Relaxed surfaces of Te2Cu2Co7Fe (P3m1)

Miller indices refer to the conventional cell with roughly a = 4.0 Å, c = 13.1 Å. A slab's termination, or an adsorbate's site, needn't be the most stable one. Unless it was free, the lattice is the bulk crystal's, which may come from another functional.

A (0001) slab (14 Co, 4 Cu, 2 Fe and 4 Te atoms), relaxed in r2SCAN with the first 14 atoms held:
24
Lattice="4.0344 0 0 -2.0172 3.4939 0 0 0 36.5951" pbc="T T F"
Fe 0 0 11.48
Co 2.017 1.165 12.274
Co 0 2.329 13.076
Co 0 0 13.873
Co 2.017 1.165 14.658
Cu 0 2.329 15.565
Te 0 0 16.62
Te 2.017 1.165 19.975
Cu 0 2.329 21.031
Co 0 0 21.958
Co 2.017 1.165 22.713
Co 0 2.329 23.519
Fe 0 0 24.325
Co 2.017 1.165 25.119
Te 2.017 1.165 7.136
Cu 0 2.329 8.193
Co 0 0 9.116
Co 2.017 1.165 9.861
Co 0 2.329 10.683
Co 0 2.329 25.916
Co 0 0 26.716
Co 2.017 1.165 27.506
Cu 0 2.329 28.406
Te 0 0 29.46
